Relaxed point defects in Zn2HfO4 (C2/m)

Each is one defect in a periodic cell, named by the atoms that it adds and removes. Nearby atoms may have rearranged, and its site needn't be the most stable one. Unless it was free, the lattice is the bulk crystal's, which may come from another functional.

One Zn vacancy (Hf18O72Zn35, charge -2), relaxed in r2SCAN:
125
Lattice="-5.5156 -11.3682 0.033 11.0312 -6.4961 -0.0661 2.4505 -8.1201 9.9229" pbc="T T T"
Hf 10.989 -6.504 -0.058
Hf -0.065 -12.942 0.02
Hf -0.062 -9.794 0.023
Hf 5.52 -8.112 -0.03
O 4.284 -16.196 0.521
O 9.796 -8.17 0.481
O 4.378 -12.98 0.635
O -1.091 -11.368 0.628
O 4.39 -6.497 0.644
O 4.37 -3.26 0.636
O 4.393 -9.743 0.653
O -1.146 -8.108 0.666
O -1.144 -4.883 0.651
O 6.13 -17.865 1.835
O 1.04 -16.243 1.804
O 6.527 -14.636 1.755
O 1.035 -13.007 1.801
O 6.56 -11.377 1.772
O 1.035 -9.729 1.804
O 6.56 -8.12 1.772
O 1.035 -6.483 1.797
O 1.007 -3.226 1.774
Zn 3.095 -16.242 1.984
Zn 3.059 -12.987 1.992
Zn 8.604 -11.383 1.973
Zn 3.059 -9.75 1.997
Zn -2.445 -8.185 2.039
Zn 8.617 -8.118 1.955
Zn 3.073 -6.482 2.002
Zn 3.06 -3.184 1.998
Zn 6.524 -19.404 2.896
Zn 6.525 -16.328 2.899
Zn 0.918 -14.622 2.937
Zn 6.446 -13.026 2.89
Zn 0.83 -11.368 2.885
Zn 6.437 -9.748 2.897
Zn 0.906 -8.104 2.93
Zn 6.437 -6.496 2.901
Zn 0.915 -4.833 2.909
O 2.958 -17.864 3.118
O 2.962 -14.622 3.122
O 8.474 -13.001 3.099
O 2.927 -11.371 3.129
O 8.474 -9.742 3.089
O 2.951 -8.116 3.127
O 2.954 -4.862 3.131
O 8.414 -16.127 3.228
O -2.617 -13.107 3.29
O 10.642 -11.361 4.221
O 5.135 -19.499 4.265
O 5.138 -16.234 4.266
O -0.363 -14.631 4.323
O 5.122 -12.987 4.251
O -0.363 -11.367 4.346
O 5.115 -9.75 4.252
O -0.37 -8.106 4.323
O 5.126 -6.508 4.263
Hf 4.026 -17.868 4.911
Hf 4.01 -14.631 4.923
Hf -1.542 -12.979 4.935
Hf 9.509 -12.997 4.912
Hf 3.971 -11.374 4.925
Hf -1.541 -9.753 4.941
Hf 9.522 -9.737 4.897
Hf 3.984 -8.12 4.936
Hf -1.526 -16.23 4.972
O 2.861 -19.48 5.605
O 8.384 -17.866 5.614
O 2.866 -16.247 5.603
O 2.863 -13.006 5.604
O 8.371 -11.356 5.574
O 2.854 -9.745 5.607
O 2.857 -6.502 5.606
O -2.613 -14.648 5.712
O 8.413 -14.579 5.657
O 5.027 -21.105 6.742
O 5.033 -17.861 6.734
O 10.524 -16.237 6.734
O 5.029 -14.618 6.74
O 10.543 -12.958 6.715
O 5.015 -11.366 6.735
O 5.019 -8.126 6.743
O -0.486 -16.273 6.784
O -0.501 -13.006 6.797
Zn 7.065 -21.099 6.949
Zn 1.52 -13.013 6.943
Zn 7.064 -11.373 6.944
Zn 1.55 -19.495 6.972
Zn 7.068 -17.86 6.959
Zn 1.551 -16.256 6.969
Zn 7.065 -14.62 6.968
Zn 1.52 -9.744 6.963
Zn 1.548 -6.49 6.979
Zn 10.408 -17.867 7.832
Zn 10.398 -14.605 7.828
Zn 4.904 -22.721 7.902
Zn 4.891 -19.481 7.876
Zn -0.622 -17.882 7.937
Zn 4.876 -16.243 7.876
Zn -0.639 -14.63 7.89
Zn 4.88 -12.989 7.867
Zn 4.881 -9.745 7.884
O 6.94 -22.718 8.059
O 6.928 -19.48 8.087
O 1.416 -17.872 8.098
O 6.917 -16.243 8.095
O 1.417 -14.632 8.094
O 6.913 -12.988 8.085
O 1.436 -11.39 8.064
O 6.92 -9.752 8.063
O 1.395 -8.115 8.075
O 3.572 -22.742 9.235
O 9.091 -21.11 9.204
O 3.603 -19.491 9.238
O 9.097 -17.862 9.211
O 3.577 -16.239 9.236
O 9.087 -14.613 9.202
O 3.575 -13.002 9.229
O 3.556 -9.737 9.233
O -1.959 -17.876 9.273
Hf 7.953 -22.748 9.886
Hf 7.976 -19.49 9.888
Hf 2.454 -14.637 9.899
Hf 7.974 -12.966 9.882
Hf 2.427 -11.37 9.898

Zn in place of one Hf atom (Hf17O72Zn37, charge -2), relaxed in r2SCAN:
126
Lattice="-5.5156 -11.3682 0.033 11.0312 -6.4961 -0.0661 2.4505 -8.1201 9.9229" pbc="T T T"
Hf 5.521 -14.697 -0.028
Hf -0.003 -12.988 0.003
Hf 5.519 -11.397 -0.032
Hf -0.006 -9.73 0.006
Hf -0.004 -6.467 0
Zn 0.002 -0.001 -0.001
O 4.384 -12.95 0.649
O 4.38 -9.731 0.644
O 4.379 -6.496 0.634
O 4.389 -3.248 0.646
O 4.34 -16.119 0.683
O -1.122 -11.369 0.684
O 9.854 -8.236 0.651
O -1.123 -8.13 0.696
O -1.129 -4.91 0.689
O 6.537 -17.857 1.722
O 1.013 -16.242 1.815
O 6.572 -14.576 1.785
O 1.04 -12.993 1.805
O 6.56 -11.353 1.776
O 1.045 -9.75 1.809
O 6.529 -8.114 1.781
O 1.044 -6.509 1.811
O 1.046 -3.28 1.814
Zn 3.059 -16.251 2.003
Zn 3.085 -13.008 2.007
Zn -2.52 -11.356 1.976
Zn 8.602 -11.359 1.984
Zn 3.082 -9.754 2.013
Zn 8.574 -8.11 1.974
Zn 3.074 -6.503 2.001
Zn 3.057 -3.238 1.998
Zn -2.441 -8.123 2.061
Zn 6.342 -19.46 2.783
Zn 6.35 -16.256 2.792
Zn 0.898 -14.614 2.936
Zn 6.439 -12.977 2.912
Zn 0.899 -11.372 2.935
Zn 6.416 -9.74 2.905
Zn 0.904 -8.125 2.934
Zn 6.405 -6.495 2.908
Zn 0.907 -4.879 2.934
O 8.478 -12.98 3.131
O 2.937 -11.375 3.147
O 8.437 -9.745 3.137
O 2.944 -8.125 3.144
O 2.957 -4.881 3.132
O 2.912 -17.862 3.163
O 2.916 -14.612 3.166
O -2.579 -12.984 3.155
O -2.571 -9.75 3.178
O 10.643 -11.366 4.247
O 5.117 -19.49 4.253
O 5.113 -16.233 4.251
O -0.416 -14.617 4.292
O 5.109 -12.987 4.26
O -0.402 -11.374 4.306
O 5.096 -9.744 4.26
O -0.399 -8.12 4.302
O 5.096 -6.502 4.267
Hf 4 -17.863 4.929
Hf 3.991 -14.616 4.936
Hf -1.559 -12.99 4.947
Hf 9.524 -12.993 4.944
Hf 9.512 -9.745 4.909
Hf -1.546 -16.239 4.982
Hf 3.975 -11.368 4.955
Hf -1.533 -9.744 4.978
Hf 3.966 -8.121 4.962
O 2.87 -19.482 5.623
O 8.365 -17.863 5.588
O 2.87 -16.24 5.631
O -2.677 -14.618 5.644
O 8.367 -14.61 5.584
O 2.857 -12.997 5.63
O 8.382 -11.366 5.599
O 2.853 -9.751 5.639
O 2.849 -6.494 5.637
O 5.021 -17.859 6.747
O 10.537 -16.233 6.713
O 5.029 -14.609 6.743
O 10.544 -13 6.736
O 5.05 -11.372 6.725
O 5.054 -8.122 6.728
O 5.009 -21.103 6.758
O -0.471 -16.239 6.753
O -0.512 -13.003 6.76
Zn 7.059 -21.105 6.957
Zn 1.56 -19.49 6.983
Zn 7.061 -17.859 6.957
Zn 1.55 -16.244 6.986
Zn 7.067 -14.613 6.955
Zn 1.527 -13.007 6.979
Zn 7.068 -11.37 6.955
Zn 1.614 -9.728 7.096
Zn 1.624 -6.524 7.107
Zn 10.406 -17.861 7.829
Zn 4.909 -22.746 7.892
Zn 4.892 -19.481 7.889
Zn -0.608 -17.874 7.916
Zn 4.884 -16.229 7.878
Zn -0.636 -14.625 7.907
Zn 10.486 -14.628 7.916
Zn 4.881 -12.976 7.883
Zn 4.906 -9.733 7.887
O 6.92 -22.704 8.077
O 6.922 -19.475 8.079
O 1.436 -17.87 8.109
O 6.921 -16.234 8.082
O 1.406 -14.631 8.115
O 6.925 -12.991 8.086
O 1.394 -11.408 8.105
O 6.953 -9.742 8.076
O 1.43 -8.128 8.168
O 3.577 -22.736 9.245
O 9.095 -21.074 9.201
O 9.089 -17.854 9.195
O -1.888 -17.748 9.239
O 3.585 -16.252 9.247
O 9.088 -14.615 9.207
O 3.582 -13.033 9.241
O 3.627 -9.865 9.209
O 3.587 -19.488 9.257
Hf 7.971 -16.254 9.885
Hf 7.969 -12.996 9.888
Hf 2.445 -11.287 9.919
